Relaxed structures from a DFT study of one Rh atom on free-standing monolayer h-BN with a single N vacancy

They can include metastable forms and reference structures, such as a clean host or a free molecule. Learned potentials proposed many of the starting structures, and made any amorphous part.

A slab (B36N35Rh, net moment 2 μB), relaxed in r2SCAN+rVV10:
72
Lattice="14.9964 0 0 -7.4982 12.9873 0 0 0 14" pbc="T T F"
B 7.48 2.876 6.038
N 7.48 4.319 6.028
B 6.231 5.041 6.036
B 8.73 5.041 6.036
N 3.731 6.484 6.042
N 11.23 6.484 6.045
B -0.018 7.205 6.049
B 2.481 7.205 6.048
N -0.018 8.648 6.036
B 1.232 9.37 6.049
N -0.018 12.977 6.047
B 6.231 0.712 6.069
B 8.729 0.712 6.067
N 6.231 2.155 6.056
N 8.73 2.155 6.055
B 4.981 2.877 6.094
B 9.979 2.877 6.092
N 2.483 4.322 6.124
N 4.981 4.319 6.054
N 9.98 4.319 6.053
N 12.478 4.322 6.123
B -1.267 5.04 6.122
B 1.231 5.04 6.122
B 3.732 5.042 6.065
B 11.229 5.042 6.066
N -1.267 6.482 6.059
N 1.231 6.482 6.058
N 6.23 6.484 6.052
N 8.73 6.484 6.053
B -2.517 7.205 6.05
B 4.98 7.205 6.064
B 7.48 7.205 6.091
B 9.98 7.205 6.066
N -2.518 8.65 6.061
N 2.482 8.65 6.057
N 4.979 8.646 6.122
N 9.982 8.646 6.125
B -3.768 9.371 6.125
B -1.268 9.37 6.051
B 3.732 9.371 6.121
N -1.269 10.813 6.061
N 1.233 10.813 6.06
B -2.519 11.535 6.126
B -0.018 11.534 6.051
B 2.483 11.535 6.123
N -2.514 12.977 6.128
N 2.478 12.977 6.124
B 3.742 0.713 6.247
B 11.219 0.712 6.244
N 3.735 2.157 6.199
N 11.225 2.157 6.196
B 2.487 2.885 6.245
B 12.473 2.885 6.243
N -0.018 4.315 6.191
N 7.48 8.644 6.196
B 6.226 9.361 6.243
B 8.734 9.361 6.244
N -3.77 10.815 6.195
N 3.735 10.815 6.191
B -0.018 2.881 6.385
B -5.012 11.532 6.387
B 4.977 11.532 6.385
N 1.247 2.175 6.454
N 13.713 2.175 6.453
N 6.22 10.789 6.454
N 8.74 10.789 6.455
N -4.991 12.98 6.456
N 4.955 12.98 6.454
B 1.328 0.767 6.795
B 13.633 0.767 6.794
B 7.48 11.424 6.796
Rh 7.48 12.978 7.972

A slab (B36N35Rh, net moment 2 μB), relaxed in r2SCAN+rVV10:
72
Lattice="14.9964 0 0 -7.4982 12.9873 0 0 0 14" pbc="T T F"
Rh 7.482 12.979 6.025
B 1.329 0.767 7.204
B 13.633 0.767 7.2
B 7.481 11.424 7.2
N 1.247 2.176 7.545
N 13.713 2.176 7.542
N 6.22 10.789 7.54
N 8.74 10.789 7.543
N -4.991 12.98 7.545
N 4.955 12.98 7.54
B -0.018 2.881 7.612
B -5.012 11.532 7.614
B 4.976 11.532 7.609
B 3.741 0.712 7.758
B 11.219 0.712 7.751
N 3.735 2.157 7.805
N 11.225 2.157 7.799
B 2.487 2.885 7.757
B 12.473 2.885 7.753
N -0.018 4.316 7.807
N 7.48 8.644 7.801
B 6.226 9.361 7.753
B 8.734 9.361 7.754
N -3.771 10.815 7.809
N 3.734 10.815 7.804
B 6.231 0.712 7.937
B 8.729 0.712 7.934
N 6.231 2.155 7.95
N 8.73 2.155 7.947
B 4.981 2.877 7.911
B 9.979 2.876 7.907
N 2.483 4.322 7.878
N 9.98 4.319 7.946
N 12.478 4.322 7.874
B -1.267 5.04 7.877
B 1.231 5.04 7.879
B 3.732 5.042 7.937
B 11.229 5.042 7.933
N -1.267 6.482 7.942
N 1.231 6.482 7.944
N 6.23 6.484 7.948
N 8.73 6.484 7.948
B 4.98 7.205 7.935
B 7.48 7.205 7.908
B 9.98 7.205 7.935
N -2.518 8.65 7.943
N 2.482 8.65 7.942
N 4.979 8.646 7.874
N 9.981 8.646 7.876
B -3.768 9.371 7.878
B 3.732 9.371 7.875
N -1.269 10.813 7.944
N 1.233 10.813 7.941
B -2.519 11.535 7.88
B 2.483 11.535 7.875
N -2.514 12.977 7.879
N 2.478 12.977 7.873
B 7.48 2.876 7.966
N 4.981 4.319 7.95
N 7.48 4.319 7.975
B 6.231 5.041 7.967
B 8.73 5.041 7.965
N 3.731 6.484 7.958
N 11.23 6.484 7.956
B -2.517 7.205 7.952
B -0.018 7.205 7.953
B 2.481 7.205 7.953
N -0.018 8.648 7.967
B -1.268 9.37 7.953
B 1.232 9.37 7.952
B -0.018 11.534 7.952
N -0.018 12.977 7.957
